Relaxed crystal structures

Ti3MoN5 (P-6m2), relaxed in r2SCAN:
{"group": "P-6m2", "cell": {"a": 3.116, "c": 11.271}, "sites": [["Ti", "1a", 0, 0, 0], ["Ti", "2h", "1/3", "2/3", 0.2636], ["Mo", "1b", 0, 0, 0.5], ["N", "1c", "1/3", "2/3", 0], ["N", "2g", 0, 0, 0.1929], ["N", "2i", "2/3", "1/3", 0.3872]]}

Ti3MoN5 (I-4), relaxed in r2SCAN:
{"group": "I-4", "cell": {"a": 9.411, "c": 8.305}, "sites": [["Mo", "8g", 0.0431, 0.1426, 0.8836], ["Ti", "8g", 0.051, 0.1597, 0.3783], ["Ti", "8g", 0.3415, 0.0531, 0.8801], ["Ti", "8g", 0.34, 0.0645, 0.3695], ["N", "8g", 0.0535, 0.1579, 0.1341], ["N", "8g", 0.0383, 0.146, 0.6231], ["N", "8g", 0.354, 0.04, 0.126], ["N", "8g", 0.3549, 0.0381, 0.6219], ["N", "8g", 0.251, 0.249, 0.8757]]}

Ti3MoN5 (Pmma), relaxed in r2SCAN:
{"group": "Pmma", "cell": {"a": 24.753, "b": 2.948, "c": 5.059}, "sites": [["N", "2a", 0, 0, 0], ["N", "2d", 0, 0.5, 0.5], ["Ti", "4i", 0.0549, 0, 0.6621], ["Ti", "4j", 0.0491, 0.5, 0.1772], ["N", "4i", 0.0925, 0, 0.3223], ["N", "4j", 0.0993, 0.5, 0.851], ["Ti", "4i", 0.1485, 0, 0.0097], ["N", "4i", 0.2, 0, 0.7016], ["N", "4j", 0.1982, 0.5, 0.1892], ["Mo", "2e", 0.25, 0, 0.3696], ["Mo", "2f", 0.25, 0.5, 0.8606]]}

Ti3MoN5 (P21/m), relaxed in r2SCAN:
{"group": "P2_1/m", "cell": {"a": 5.067, "b": 12.735, "c": 5.754, "beta": 106.46}, "sites": [["Ti", "2e", 0.0263, 0.25, 0.007], ["Ti", "2e", 0.0274, 0.25, 0.5081], ["Ti", "4f", 0.468, 0.6122, 0.618], ["Ti", "4f", 0.4689, 0.6122, 0.1158], ["Mo", "4f", 0.0009, 0.5001, 0.7261], ["N", "2e", 0.3249, 0.25, 0.3296], ["N", "2e", 0.3277, 0.25, 0.8344], ["N", "4f", 0.1785, 0.6507, 0.2951], ["N", "4f", 0.1807, 0.6507, 0.7942], ["N", "4f", 0.2761, 0.0475, 0.0686], ["N", "4f", 0.2916, 0.0547, 0.5738]]}

Ti3MoN5 (P21/m), no spin, relaxed in r2SCAN:
{"group": "P2_1/m", "cell": {"a": 5.063, "b": 12.724, "c": 5.752, "beta": 106.38}, "sites": [["Ti", "2e", 0.0289, 0.25, 0.0087], ["Ti", "2e", 0.0296, 0.25, 0.5095], ["Ti", "4f", 0.4659, 0.6118, 0.6172], ["Ti", "4f", 0.4671, 0.6119, 0.1147], ["Mo", "4f", 0.0004, 0.5, 0.7242], ["N", "2e", 0.3259, 0.25, 0.3304], ["N", "2e", 0.3288, 0.25, 0.8353], ["N", "4f", 0.1772, 0.6506, 0.2944], ["N", "4f", 0.1797, 0.6506, 0.7941], ["N", "4f", 0.2758, 0.0475, 0.0688], ["N", "4f", 0.2915, 0.0551, 0.5739]]}

Ti3MoN5 (C2/m), relaxed in r2SCAN:
{"group": "C2/m", "cell": {"a": 5.074, "b": 8.781, "c": 24.693, "beta": 89.91}, "sites": [["Ti", "2a", 0, 0, 0], ["N", "4i", 0.3204, 0, 0.0524], ["N", "8j", 0.3391, 0.3395, 0.0524], ["Mo", "4i", 0.6671, 0, 0.102], ["Mo", "8j", 0.6651, 0.3341, 0.102], ["N", "4i", 0.3401, 0, 0.1542], ["N", "8j", 0.3282, 0.3294, 0.1542], ["Ti", "8j", -0.0015, 0.3331, 0.2053], ["N", "4i", 0.6526, 0, 0.2539], ["N", "8j", 0.6736, 0.3265, 0.2547], ["Ti", "4i", 0.3341, 0, 0.3039], ["Ti", "8j", 0.3326, 0.3398, 0.3039], ["N", "4i", 0.0089, 0, 0.3514], ["N", "8j", -0.0062, 0.3287, 0.3509], ["Ti", "8j", 0.6663, 0.3329, 0.4014], ["N", "4i", 0.3225, 0, 0.452], ["N", "8j", 0.3398, 0.3278, 0.4524], ["Ti", "2c", 0, 0, 0.5], ["Ti", "4h", 0, 0.3394, 0.5]]}

Ti3MoN5 (C2/m), relaxed in r2SCAN:
{"group": "C2/m", "cell": {"a": 5.102, "b": 8.837, "c": 23.61, "beta": 94.15}, "sites": [["N", "4i", 0.0085, 0, 0.0292], ["N", "8j", 0.0105, 0.332, 0.0292], ["Mo", "4i", 0.6908, 0, 0.082], ["Mo", "8j", 0.696, 0.3351, 0.0821], ["N", "4i", 0.035, 0, 0.1351], ["N", "8j", 0.0505, 0.3283, 0.1351], ["Ti", "8j", 0.3978, 0.3334, 0.1931], ["N", "4i", 0.7574, 0, 0.2416], ["N", "8j", 0.7422, 0.3283, 0.2416], ["Ti", "4i", 0.1113, 0, 0.2923], ["Ti", "8j", 0.0907, 0.3402, 0.2923], ["N", "4i", 0.4485, 0, 0.3456], ["N", "8j", 0.4485, 0.3333, 0.3452], ["Ti", "4i", 0.787, 0, 0.3981], ["Ti", "8j", 0.8054, 0.3395, 0.3981], ["N", "4i", 0.1385, 0, 0.447], ["N", "8j", 0.1543, 0.3281, 0.447], ["Ti", "4h", 0, 0.1667, 0.5]]}

Ti3MoN5 (C2/m), relaxed in r2SCAN:
{"group": "C2/m", "cell": {"a": 10.119, "b": 5.89, "c": 25.123, "beta": 101.05}, "sites": [["Ti", "2a", 0, 0, 0], ["Ti", "2b", 0, 0.5, 0], ["N", "4i", 0.1828, 0, 0.0518], ["N", "4i", 0.683, 0, 0.0519], ["N", "8j", 0.4402, 0.2501, 0.0497], ["Mo", "4i", 0.3739, 0, 0.1017], ["Mo", "4i", 0.8741, 0, 0.1021], ["Mo", "8j", 0.6292, 0.2502, 0.102], ["N", "4i", 0.2327, 0, 0.152], ["N", "4i", 0.7318, 0, 0.1522], ["N", "8j", 0.4888, 0.2497, 0.1539], ["Ti", "4i", 0.1032, 0, 0.2051], ["Ti", "4i", 0.5988, 0, 0.2032], ["N", "4i", 0.4748, 0, 0.2603], ["N", "4i", 0.9779, 0, 0.2597], ["N", "8j", 0.7059, 0.2511, 0.2527], ["Ti", "4i", 0.3254, 0, 0.2994], ["Ti", "4i", 0.8227, 0, 0.2936], ["Ti", "8j", 0.5693, 0.2449, 0.3056], ["N", "4i", 0.1828, 0, 0.353], ["N", "4i", 0.688, 0, 0.3508], ["N", "8j", 0.4242, 0.2582, 0.3493], ["Ti", "4i", 0.0381, 0, 0.4024], ["Ti", "8j", 0.7895, 0.2501, 0.4004], ["N", "4i", 0.3899, 0, 0.4525], ["N", "4i", 0.894, 0, 0.45], ["N", "8j", 0.6465, 0.26, 0.4523], ["Ti", "4i", 0.2569, 0, 0.5055], ["Ti", "4h", 0, 0.2571, 0.5]]}

Ti3MoN5 (P21/m), relaxed in r2SCAN:
{"group": "P2_1/m", "cell": {"a": 5.064, "b": 19.763, "c": 7.77, "beta": 109.16}, "sites": [["Ti", "2a", 0, 0, 0], ["Ti", "4f", 0.1912, -0.0071, 0.4022], ["Ti", "4f", 0.3867, 0.0001, 0.7959], ["N", "4f", 0.339, 0.06, 0.0088], ["N", "4f", 0.5164, 0.0606, 0.4006], ["N", "4f", 0.7166, 0.0615, 0.8012], ["N", "4f", 0.9341, 0.0602, 0.1923], ["N", "4f", 0.1488, 0.0541, 0.5977], ["Ti", "4f", 0.6554, 0.1241, -0.0015], ["Ti", "4f", 0.2604, 0.1212, 0.1997], ["Ti", "4f", 0.4635, 0.1239, 0.5995], ["N", "4f", -0.0101, 0.1854, 0.0109], ["N", "4f", 0.1982, 0.1852, 0.4039], ["N", "4f", 0.3987, 0.1852, 0.7995], ["N", "4f", 0.5801, 0.1858, 0.1935], ["N", "4f", 0.7826, 0.1875, 0.602], ["Ti", "2e", 0.3163, 0.25, -0.0033], ["Mo", "2e", 0.5276, 0.25, 0.4017], ["Mo", "2e", 0.7319, 0.25, 0.8027], ["Mo", "2e", 0.9214, 0.25, 0.2092], ["Mo", "2e", 0.1164, 0.25, 0.6029]]}

Ti3MoN5 (Cmcm), relaxed in r2SCAN:
{"group": "Cmcm", "cell": {"a": 14.629, "b": 5.059, "c": 9.987}, "sites": [["Ti", "4a", 0, 0, 0], ["Ti", "4c", 0, 0.3265, 0.25], ["Ti", "8e", 0.1997, 0, 0], ["Ti", "8g", 0.195, 0.3428, 0.25], ["Mo", "8g", 0.0985, 0.8151, 0.25], ["N", "8f", 0, 0.3209, 0.6289], ["N", "16h", 0.0994, 0.1512, 0.1234], ["N", "16h", 0.2062, 0.3239, 0.6245]]}

Ti3MoN5 (P-1), relaxed in r2SCAN:
{"group": "P-1", "cell": {"a": 5.104, "b": 7.797, "c": 18.742, "alpha": 88.46, "beta": 95.02, "gamma": 109.19}, "sites": [["N", "2i", 0.0128, 0.0023, 0.0368], ["N", "2i", 0.2093, 0.4011, 0.0371], ["N", "2i", 0.4164, 0.8011, 0.0367], ["N", "2i", 0.6102, 0.1987, 0.0367], ["N", "2i", 0.8113, 0.5974, 0.0363], ["Mo", "2i", 0.3653, -0.0008, 0.1036], ["Mo", "2i", 0.5639, 0.3992, 0.1022], ["Mo", "2i", 0.7719, 0.7998, 0.1035], ["Ti", "2i", 0.9647, 0.2014, 0.1021], ["Mo", "2i", 0.1671, 0.6027, 0.1036], ["N", "2i", 0.0528, 0.0071, 0.1703], ["N", "2i", 0.2547, 0.4013, 0.1726], ["N", "2i", 0.4644, 0.8009, 0.1704], ["N", "2i", 0.6578, 0.2005, 0.1725], ["N", "2i", 0.8484, 0.5953, 0.1707], ["Ti", "2i", 0.7454, -0.0087, 0.2409], ["Ti", "2i", 0.9495, 0.4094, 0.2384], ["Ti", "2i", 0.3412, 0.186, 0.2397], ["Ti", "2i", 0.548, 0.6111, 0.2395], ["N", "2i", 0.4462, 0.0068, 0.3044], ["N", "2i", 0.631, 0.3973, 0.3013], ["N", "2i", 0.8241, 0.8004, 0.3045], ["N", "2i", 0.0329, 0.2008, 0.3027], ["N", "2i", 0.2354, 0.5942, 0.3042], ["Ti", "2i", 0.1314, -0.0068, 0.368], ["Ti", "2i", 0.3249, 0.3995, 0.3697], ["Ti", "2i", 0.5105, 0.8061, 0.3702], ["Ti", "2i", 0.7323, 0.1976, 0.3742], ["Ti", "2i", 0.9118, 0.6039, 0.3648], ["N", "2i", 0.8205, 0.0015, 0.4328], ["N", "2i", 0.0137, 0.4016, 0.4354], ["N", "2i", 0.2004, 0.7955, 0.4333], ["N", "2i", 0.4121, 0.2067, 0.4324], ["N", "2i", 0.611, 0.6008, 0.4348], ["Ti", "2i", 0.7006, 0.389, 0.5034], ["Ti", "2i", 0.9013, 0.8095, 0.4978]]}

Ti3MoN5 (C2/m), relaxed in r2SCAN:
{"group": "C2/m", "cell": {"a": 10.185, "b": 5.896, "c": 23.675, "beta": 93.96}, "sites": [["N", "4i", 0.0053, 0, 0.0291], ["N", "4i", 0.5047, 0, 0.0293], ["N", "8j", 0.2544, 0.2491, 0.0291], ["Mo", "4i", 0.3452, 0, 0.0823], ["Mo", "4i", 0.8461, 0, 0.0804], ["Mo", "8j", 0.5972, 0.252, 0.0823], ["N", "4i", 0.0171, 0, 0.1347], ["N", "4i", 0.522, 0, 0.1363], ["N", "8j", 0.2738, 0.2563, 0.1346], ["Ti", "4i", 0.6968, 0, 0.1943], ["Ti", "8j", 0.448, 0.2469, 0.1938], ["N", "4i", 0.378, 0, 0.243], ["N", "4i", 0.8719, 0, 0.2409], ["N", "8j", 0.6207, 0.2398, 0.2427], ["Ti", "4i", 0.0506, 0, 0.2887], ["Ti", "4i", 0.545, 0, 0.3004], ["Ti", "8j", 0.2985, 0.2429, 0.2937], ["N", "4i", 0.218, 0, 0.3437], ["N", "4i", 0.7241, 0, 0.3457], ["N", "8j", 0.4754, 0.2592, 0.3438], ["Ti", "4i", 0.8989, 0, 0.3971], ["Ti", "8j", 0.6492, 0.2511, 0.3967], ["N", "4i", 0.0738, 0, 0.4481], ["N", "4i", 0.5805, 0, 0.4506], ["N", "8j", 0.3229, 0.2598, 0.4502], ["Ti", "4i", 0.2532, 0, 0.4945], ["Ti", "4h", 0, 0.2574, 0.5]]}

Ti3MoN5 (P2/m), relaxed in r2SCAN:
{"group": "P2/m", "cell": {"a": 5.106, "b": 2.957, "c": 23.653, "beta": 95}, "sites": [["N", "2m", 0.0113, 0, 0.0291], ["N", "2n", 0.5123, 0.5, 0.0294], ["Mo", "2m", 0.7028, 0, 0.0835], ["Mo", "2n", 0.1979, 0.5, 0.0807], ["N", "2m", 0.0613, 0, 0.1327], ["N", "2n", 0.5431, 0.5, 0.1361], ["Ti", "2m", 0.3847, 0, 0.1878], ["N", "2m", 0.7181, 0, 0.2467], ["N", "2n", 0.2461, 0.5, 0.2393], ["Ti", "2m", 0.0736, 0, 0.2853], ["Ti", "2n", 0.5915, 0.5, 0.2921], ["N", "2m", 0.4325, 0, 0.3439], ["N", "2n", 0.9406, 0.5, 0.3429], ["Ti", "2m", 0.7926, 0, 0.3962], ["Ti", "2n", 0.2882, 0.5, 0.3954], ["N", "2m", 0.1461, 0, 0.448], ["N", "2n", 0.6452, 0.5, 0.4477], ["Ti", "1g", 0.5, 0, 0.5], ["Ti", "1f", 0, 0.5, 0.5]]}

Ti3MoN5 (Amm2), relaxed in r2SCAN:
{"group": "Amm2", "cell": {"a": 24.817, "b": 8.782, "c": 5.072}, "sites": [["Ti", "2a", 0, 0, -0.0054], ["N", "4c", 0.0537, 0, 0.3104], ["N", "8f", 0.0543, 0.3411, 0.3403], ["Ti", "4c", 0.1001, 0, 0.6625], ["Mo", "8f", 0.1015, 0.334, 0.6631], ["N", "4c", 0.154, 0, 0.3373], ["N", "8f", 0.1541, 0.3285, 0.3288], ["Ti", "8f", 0.2007, 0.3345, 0.0009], ["N", "4c", 0.2532, 0, 0.6565], ["N", "8f", 0.2535, 0.3267, 0.6752], ["Ti", "4c", 0.3003, 0, 0.3361], ["Ti", "8f", 0.3003, 0.3387, 0.3368], ["N", "4c", 0.3489, 0, 0.0162], ["N", "8f", 0.3488, 0.3266, 0.9964], ["Ti", "8f", 0.399, 0.3336, 0.6687], ["N", "4c", 0.4488, 0, 0.3272], ["N", "8f", 0.4486, 0.3276, 0.3458], ["Ti", "2b", 0.5, 0, 0], ["Mo", "4e", 0.5, 0.3384, 0.0118]]}

Ti3MoN5 (Cmc21), relaxed in r2SCAN:
{"group": "Cmc2_1", "cell": {"a": 8.83, "b": 5.04, "c": 24.827}, "sites": [["Mo", "4a", 0, 0.3409, 0], ["Mo", "8b", 0.3361, 0.3506, 0.0001], ["N", "4a", 0, 0.6694, 0.0511], ["N", "8b", 0.3273, 0.6861, 0.0513], ["Ti", "8b", 0.3343, 0.0139, 0.1057], ["N", "4a", 0, 0.3575, 0.1518], ["N", "8b", 0.3276, 0.3398, 0.1525], ["Ti", "4a", 0, 0.6786, 0.2019], ["Ti", "8b", 0.3398, 0.6816, 0.2021], ["N", "4a", 0, 0.0037, 0.2501], ["N", "8b", 0.3276, 0.0185, 0.2485], ["Ti", "8b", 0.3386, 0.3429, 0.3], ["N", "4a", 0, 0.6603, 0.349], ["N", "8b", 0.3114, 0.6661, 0.3488], ["Ti", "8b", 0.3404, -0.0102, 0.3922], ["N", "4a", 0, 0.3291, 0.4487], ["N", "8b", 0.3265, 0.3134, 0.4494]]}

Ti3MoN5 (P21), relaxed in r2SCAN:
{"group": "P2_1", "cell": {"a": 5.036, "b": 24.834, "c": 5.085, "beta": 119.75}, "sites": [["Mo", "2a", 0.342, 0, -0.0017], ["Mo", "2a", 0.6785, 0.0001, 0.6709], ["Mo", "2a", 0.0161, 0.0001, 0.3357], ["N", "2a", 0.688, 0.0511, 0.0121], ["N", "2a", 0.0027, 0.0514, 0.6674], ["N", "2a", 0.3456, 0.0513, 0.325], ["Ti", "2a", 0.0106, 0.106, -0.0009], ["Ti", "2a", 0.6796, 0.1057, 0.3358], ["N", "2a", 0.3452, 0.1518, 0.0111], ["N", "2a", 0.6898, 0.1525, 0.6664], ["N", "2a", 0.0005, 0.1526, 0.3205], ["Ti", "2a", 0.6646, 0.2017, -0.0063], ["Ti", "2a", 0.0248, 0.202, 0.6725], ["Ti", "2a", 0.347, 0.2022, 0.3336], ["N", "2a", 0.0033, 0.2495, -0.0006], ["N", "2a", 0.3446, 0.2493, 0.6545], ["N", "2a", 0.6898, 0.2486, 0.3451], ["Ti", "2a", 0.684, 0.2999, 0.6753], ["Ti", "2a", 0.0052, 0.2998, 0.3206], ["N", "2a", 0.6618, 0.3489, -0.002], ["N", "2a", 0.9786, 0.3488, 0.6206], ["N", "2a", 0.3558, 0.3489, 0.3753], ["Ti", "2a", 0.3312, 0.3924, 0.6777], ["Ti", "2a", 0.6502, 0.3921, 0.3168], ["N", "2a", 0.3283, 0.4486, -0.0026], ["N", "2a", 0.6435, 0.4493, 0.6539], ["N", "2a", 0.9897, 0.4493, 0.3435]]}

Sc2Ti7Mo3N15 (Cmc21), no spin, relaxed in r2SCAN:
{"group": "Cmc2_1", "cell": {"a": 8.893, "b": 5.072, "c": 25.235}, "sites": [["Mo", "4a", 0, 0.3407, 0], ["Mo", "8b", 0.3358, 0.3498, 0], ["N", "4a", 0, 0.6724, 0.0498], ["N", "8b", 0.3292, 0.6839, 0.05], ["Sc", "8b", 0.3335, 0.015, 0.1059], ["N", "4a", 0, 0.3598, 0.1612], ["N", "8b", 0.3269, 0.341, 0.1615], ["Ti", "4a", 0, 0.6802, 0.2064], ["Ti", "8b", 0.3364, 0.6828, 0.2072], ["N", "4a", 0, -0.0004, 0.2546], ["N", "8b", 0.3254, 0.0206, 0.2536], ["Ti", "8b", 0.3384, 0.346, 0.3048], ["N", "4a", 0, 0.662, 0.3521], ["N", "8b", 0.3093, 0.6673, 0.3519], ["Ti", "8b", 0.3408, -0.0074, 0.3955], ["N", "4a", 0, 0.33, 0.4494], ["N", "8b", 0.3262, 0.3137, 0.4501]]}

Sc2Ti7Mo3N15 (C2/m), no spin, relaxed in r2SCAN:
{"group": "C2/m", "cell": {"a": 5.133, "b": 8.89, "c": 24.035, "beta": 94.09}, "sites": [["N", "4i", 0.008, 0, 0.0288], ["N", "8j", 0.0104, 0.3321, 0.0288], ["Mo", "4i", 0.6908, 0, 0.0804], ["Mo", "8j", 0.6948, 0.3346, 0.0804], ["N", "4i", 0.0373, 0, 0.1322], ["N", "8j", 0.0475, 0.33, 0.1322], ["Sc", "8j", 0.3968, 0.3333, 0.1904], ["N", "4i", 0.7619, 0, 0.2492], ["N", "8j", 0.7437, 0.3273, 0.2492], ["Ti", "4i", 0.1061, 0, 0.2962], ["Ti", "8j", 0.0948, 0.3371, 0.2962], ["N", "4i", 0.4491, 0, 0.3474], ["N", "8j", 0.4495, 0.3333, 0.3483], ["Ti", "4i", 0.7893, 0, 0.4005], ["Ti", "8j", 0.8058, 0.3388, 0.4005], ["N", "4i", 0.1387, 0, 0.4482], ["N", "8j", 0.1547, 0.328, 0.4482], ["Ti", "4h", 0, 0.1668, 0.5]]}

Ti3MoN5 (Cm), relaxed in r2SCAN:
{"group": "Cm", "cell": {"a": 5.039, "b": 8.823, "c": 12.608, "beta": 98.31}, "sites": [["Ti", "2a", 0, 0, 0], ["Ti", "4b", 0.0028, 0.3396, 0.0008], ["Ti", "4b", 0.2337, 0.161, 0.1952], ["Ti", "4b", 0.2648, 0.3344, 0.8085], ["Ti", "4b", 0.4448, 0.3407, 0.3777], ["Mo", "2a", 0.5208, 0, 0.5943], ["Mo", "4b", 0.0285, 0.1651, 0.6012], ["N", "2a", 0.087, 0, 0.2929], ["N", "2a", 0.3602, 0, 0.0964], ["N", "2a", 0.6429, 0, 0.9005], ["N", "2a", 0.8352, 0, 0.4964], ["N", "2a", 0.8814, 0, 0.7004], ["N", "4b", 0.0933, 0.3116, 0.2934], ["N", "4b", 0.1256, 0.1725, 0.9022], ["N", "4b", 0.3181, 0.1744, 0.4978], ["N", "4b", 0.3732, 0.3276, 0.093], ["N", "4b", 0.4013, 0.1705, 0.7011]]}

Ti3MoN5 (P-1), relaxed in r2SCAN:
{"group": "P-1", "cell": {"a": 5.065, "b": 5.869, "c": 24.933, "alpha": 96.91, "beta": 90.45, "gamma": 90.03}, "sites": [["Ti", "1a", 0, 0, 0], ["Ti", "1c", 0, 0.5, 0], ["N", "2i", 0.3082, 0.0264, 0.0531], ["N", "2i", 0.3113, 0.5267, 0.0532], ["N", "2i", 0.83, 0.2754, 0.0487], ["N", "2i", 0.8359, 0.7748, 0.0491], ["Mo", "2i", 0.6498, 0.0499, 0.0991], ["Mo", "2i", 0.6556, 0.5524, 0.1007], ["Mo", "2i", 0.1532, 0.3033, 0.1031], ["Mo", "2i", 0.1613, 0.8014, 0.1043], ["N", "2i", 0.3201, 0.0861, 0.1546], ["N", "2i", 0.3333, 0.5714, 0.1528], ["N", "2i", 0.8115, 0.3187, 0.1525], ["N", "2i", 0.824, 0.834, 0.1507], ["Ti", "2i", -0.0097, 0.0702, 0.2053], ["Ti", "2i", 0.4871, 0.3767, 0.2035], ["N", "2i", 0.6684, 0.1302, 0.2545], ["N", "2i", 0.642, 0.6154, 0.2583], ["N", "2i", 0.1653, 0.3644, 0.255], ["N", "2i", 0.1475, 0.8878, 0.2578], ["Ti", "2i", 0.328, 0.1435, 0.3047], ["Ti", "2i", 0.3161, 0.6572, 0.3025], ["Ti", "2i", 0.8305, 0.3983, 0.2997], ["Ti", "2i", 0.8231, 0.8896, 0.3007], ["N", "2i", -0.0108, 0.1825, 0.3513], ["N", "2i", -0.0132, 0.6661, 0.3503], ["N", "2i", 0.4921, 0.4242, 0.3528], ["N", "2i", 0.5012, 0.9232, 0.3508], ["Ti", "2i", 0.665, 0.189, 0.401], ["Ti", "2i", 0.6602, 0.7075, 0.4012], ["Ti", "2i", 0.1598, 0.4505, 0.4012], ["N", "2i", 0.3363, 0.2319, 0.4523], ["N", "2i", 0.3342, 0.7201, 0.452], ["N", "2i", 0.8316, 0.4744, 0.4508], ["N", "2i", 0.8255, 0.975, 0.4517], ["Ti", "2i", -0.0012, 0.2407, 0.5], ["Ti", "1h", 0.5, 0.5, 0.5], ["Ti", "1f", 0.5, 0, 0.5]]}
